Relaxed structures: In0.375Ga0.625As/AlAs0.75Sb0.25 on In0.25Al0.75As(001)

Each layer is strained to the substrate's lattice, and an alloy is one quasirandom cell.

A superlattice of the two layers (Al24As42Ga15In9Sb6), relaxed in r2SCAN:
96
Lattice="8.1614 0 0 0 8.1614 0 0 0 34.9921" pbc="T T T"
Ga 8.158 4.112 0.585
Ga 4.058 0.039 0.731
Ga 4.089 4.03 0.664
In 0.025 8.132 0.688
As 6.139 4.148 2.027
As 2.027 4.151 2.02
As 2.138 8.087 2.209
As 6.026 8.083 2.165
In 2.057 2.096 3.631
In 6.107 2.078 3.618
Ga 2.077 6.064 3.577
Ga 6.087 6.074 3.567
As 8.16 6.106 4.926
As 4.084 6.004 5.045
As 8.159 2.035 5.167
As 4.086 2.149 5.238
Ga 4.084 4.121 6.641
In 8.16 4.136 6.65
In 0.001 8.09 6.648
In 4.082 8.113 6.632
As 2.149 4.105 8.142
As 6.014 4.105 8.142
As 2.047 8.15 8.259
As 6.116 8.15 8.259
Ga 2.078 2.083 9.581
Ga 6.085 2.085 9.578
Ga 2.08 6.091 9.582
Ga 6.083 6.088 9.579
As 8.16 2.165 10.928
As 8.16 6.012 10.883
As 4.084 2.05 11.05
As 4.085 6.115 11.003
Ga 0.002 4.122 12.416
Ga 4.08 4.118 12.431
Ga 4.091 8.127 12.413
In 8.148 8.142 12.371
As 2.041 4.175 13.823
As 6.121 4.177 13.819
As 2.127 8.068 13.844
As 6.032 8.072 13.889
In 2.075 2.032 15.319
In 6.089 2.063 15.347
Ga 2.057 6.132 15.322
Ga 6.104 6.106 15.349
As 0.012 6.141 16.743
As 4.066 6.123 16.785
As 0.014 2.016 16.88
As 4.069 2.031 16.976
Al 0.083 4.093 18.142
Al 3.989 4.12 18.226
Al 8.157 8.146 18.231
Al 4.086 8.119 18.282
As 2.018 8.153 19.638
As 2.005 4.079 19.652
Sb 6.148 4.09 19.702
As 6.146 8.16 19.688
Al 1.948 6.123 21.016
Al 2.027 2.028 21.061
Al 6.129 1.944 21.216
Al 6.244 6.228 21.184
As 4.02 2.018 22.542
As 0.057 2.021 22.558
As 0.078 6.137 22.595
Sb 4.036 6.129 22.578
Al 0.121 0.01 23.989
Al 3.971 3.966 24.048
Al 0.104 4.068 23.971
Al 3.954 0.103 24.069
As 2.015 0.016 25.532
Sb 6.138 0.015 25.517
As 2.018 4.062 25.529
Sb 6.137 4.062 25.522
Al 2.021 2.023 26.941
Al 2.035 6.137 26.926
Al 6.135 2.036 27.15
Al 6.119 6.122 27.128
As 0.065 2.021 28.426
As 4.015 2.014 28.415
As 0.06 6.14 28.438
As 4.014 6.148 28.425
Al 0.12 4.059 29.778
Al 3.951 4.074 29.763
Al 0.035 0.025 29.859
Al 4.044 0.008 29.875
As 6.135 0.045 31.244
Sb 6.11 4.05 31.232
As 2.027 0.031 31.308
As 2.041 4.044 31.286
Al 1.963 6.11 32.617
Al 6.217 6.221 32.668
Al 2.052 2.044 32.763
Al 6.105 1.957 32.817
As 0.022 6.064 34.084
Sb 4.076 6.144 34.15
As 4.066 2.009 34.241
As 0.011 2.1 34.155
